Relaxed surfaces of Fe7Rh (Im-3m)

Miller indices refer to the conventional cell with roughly a = 5.8 Å. A slab's termination, or an adsorbate's site, needn't be the most stable one. Unless it was free, the lattice is the bulk crystal's, which may come from another functional.

A (110) slab (14 Fe and 2 Rh atoms, net moment 40.3 μB), relaxed in RPBE with the first 8 atoms held:
16
Lattice="5.0744 0 0 -1.6915 4.7842 0 0 0 20.5548" pbc="T T F"
Rh 1.691 2.392 5.94
Fe 0 0 6.008
Fe 2.537 0 5.953
Fe -0.846 2.392 5.953
Fe 0.846 1.196 7.992
Fe 3.383 1.196 7.992
Fe 0 3.588 7.992
Fe 2.537 3.588 7.992
Rh 0 0 10.093
Fe 2.537 0 10.071
Fe -0.846 2.392 10.071
Fe 1.691 2.392 10.074
Fe 0.882 1.248 12.139
Fe 3.389 1.192 12.085
Fe 2.501 3.536 12.139
Fe -0.006 3.592 12.085

A (110) slab with C added as an adsorbate (1 C, 14 Fe and 2 Rh atoms, net moment 38.2 μB), relaxed in RPBE with the first 8 atoms held:
17
Lattice="5.0744 0 0 -1.6915 4.7842 0 0 0 20.5548" pbc="T T F"
Rh 1.691 2.392 5.94
Fe 0 0 6.008
Fe 2.537 0 5.953
Fe -0.846 2.392 5.953
Fe 0.846 1.196 7.992
Fe 3.383 1.196 7.992
Fe 0 3.588 7.992
Fe 2.537 3.588 7.992
Fe 2.537 0 9.998
Rh 0 0 10.107
Fe -0.846 2.392 10.102
Fe 1.691 2.393 10.096
Fe 3.249 0.97 12.073
Fe 0.134 3.814 12.073
Fe 0.757 1.333 12.177
Fe 2.627 3.451 12.178
C -0.845 2.392 12.627

A (110) slab with C added as an adsorbate (1 C, 14 Fe and 2 Rh atoms, net moment 37.8 μB), relaxed in RPBE with the first 8 atoms held:
17
Lattice="5.0744 0 0 -1.6915 4.7842 0 0 0 20.5548" pbc="T T F"
Rh 1.691 2.392 5.94
Fe 0 0 6.008
Fe 2.537 0 5.953
Fe -0.846 2.392 5.953
Fe 0.846 1.196 7.992
Fe 3.383 1.196 7.992
Fe 0 3.588 7.992
Fe 2.537 3.588 7.992
Fe 1.691 2.392 10.029
Fe 2.538 0 10.089
Fe -0.846 2.391 10.089
Rh -1.69 4.783 10.087
Fe 3.505 1.11 12.127
Fe 1.004 1.42 12.106
Fe 2.378 3.364 12.106
Fe -0.123 3.675 12.129
C 0 0 12.611

A (110) slab with C added as an adsorbate (1 C, 14 Fe and 2 Rh atoms, net moment 38.4 μB), relaxed in RPBE with the first 8 atoms held:
17
Lattice="5.0744 0 0 -1.6915 4.7842 0 0 0 20.5548" pbc="T T F"
Rh 1.691 2.392 5.94
Fe 0 0 6.008
Fe 2.537 0 5.953
Fe -0.846 2.392 5.953
Fe 0.846 1.196 7.992
Fe 3.383 1.196 7.992
Fe 0 3.588 7.992
Fe 2.537 3.588 7.992
Rh 0 0 10.036
Fe 2.537 0 10.1
Fe -0.846 2.392 10.1
Fe 1.691 2.392 10.141
Fe 3.261 1.282 12.149
Fe 0.121 3.502 12.149
Fe 0.696 0.984 12.163
Fe 2.687 3.8 12.163
C 1.691 2.392 12.651
